Relaxed structures: Fm-3m HoAs(100) on Amm2 BaTiO3(100)

1 cell of HoAs(100) on 1 of BaTiO3(100), with [01-1] along [011]; the film is strained by −1.4% and −1.7% in the plane and +0.6% along its normal. The learned potential PET-MAD placed the film on the substrate, for up to three pairs of terminations. DFT then relaxed up to 6 Å on each side of the interface, with the rest of the substrate held and the rest of the film rigid, and the same atoms of each slab alone.

The interface (4 As, 5 Ba, 4 Ho, 15 O and 5 Ti atoms), relaxed in r2SCAN+rVV10:
33
Lattice="4.0134 0 0 0.0106 4.0134 0 0 0 43.2" pbc="T T F"
O 2.067 2.065 7.087
Ba 0.015 4.011 7.134
O 2.048 0.068 8.993
O 0.071 2.046 8.993
Ti 1.984 1.973 8.979
Ba 0.006 0.003 11.03
O 2.067 2.062 11.022
O 2.055 0.081 12.992
Ti 1.97 1.965 12.992
O 0.087 2.055 12.992
Ba 0.005 0.005 14.978
O 2.067 2.062 14.978
O 2.055 0.081 16.964
Ti 1.97 1.965 16.964
O 0.087 2.055 16.964
Ba 0.005 0.005 18.949
O 2.067 2.062 18.949
O 2.054 0.082 20.945
Ti 1.974 1.969 20.937
O 0.087 2.055 20.945
Ba 0.017 0.018 22.902
O 2.06 2.056 22.921
Ti 2.037 2.032 24.94
O 2.042 0.041 24.992
O 0.045 2.042 24.992
Ho 0.036 0.04 26.737
As 2.051 2.049 27.456
As 0.045 0.051 30.13
Ho 2.057 2.058 30.226
Ho 0.046 0.052 33.096
As 2.058 2.059 33.065
Ho 2.058 2.062 35.907
As 0.047 0.054 36.061

The strained slab of Fm-3m HoAs(100) alone (4 As and 4 Ho atoms), relaxed in r2SCAN+rVV10:
8
Lattice="4.0134 0 0 0.0106 4.0134 0 0 0 22.4" pbc="T T F"
As 2.049 2.058 6.802
Ho 0.037 0.051 6.971
Ho 2.05 2.056 9.744
As 0.038 0.05 9.788
As 2.051 2.054 12.643
Ho 0.039 0.047 12.673
Ho 2.05 2.057 15.485
As 0.04 0.049 15.638

The interface (4 As, 5 Ba, 4 Ho, 15 O and 5 Ti atoms), relaxed in r2SCAN+rVV10:
33
Lattice="4.0134 0 0 0.0106 4.0134 0 0 0 43.2" pbc="T T F"
O 2.101 0.146 6.875
O 0.157 2.097 6.874
Ti 1.956 1.95 6.995
Ba 0.008 0.006 8.792
O 2.075 2.068 8.873
O 2.066 0.1 10.86
Ti 1.951 1.947 10.876
O 0.108 2.064 10.86
Ba 0.005 0.005 12.841
O 2.067 2.062 12.841
O 2.055 0.081 14.827
Ti 1.97 1.965 14.827
O 0.087 2.055 14.827
Ba 0.005 0.005 16.813
O 2.067 2.062 16.813
O 2.055 0.081 18.798
Ti 1.97 1.965 18.798
O 0.087 2.055 18.798
Ba 0.008 0.008 20.758
O 2.066 2.06 20.778
O 2.043 0.073 22.758
O 0.079 2.043 22.758
Ti 1.98 1.977 22.802
Ba 0.011 0.012 24.572
O 2.051 2.046 24.793
Ho 2.044 2.039 27.411
As 0.033 0.034 27.609
Ho 0.034 0.035 30.448
As 2.046 2.041 30.396
As 0.034 0.035 33.3
Ho 2.047 2.041 33.331
Ho 0.034 0.038 36.142
As 2.048 2.044 36.296
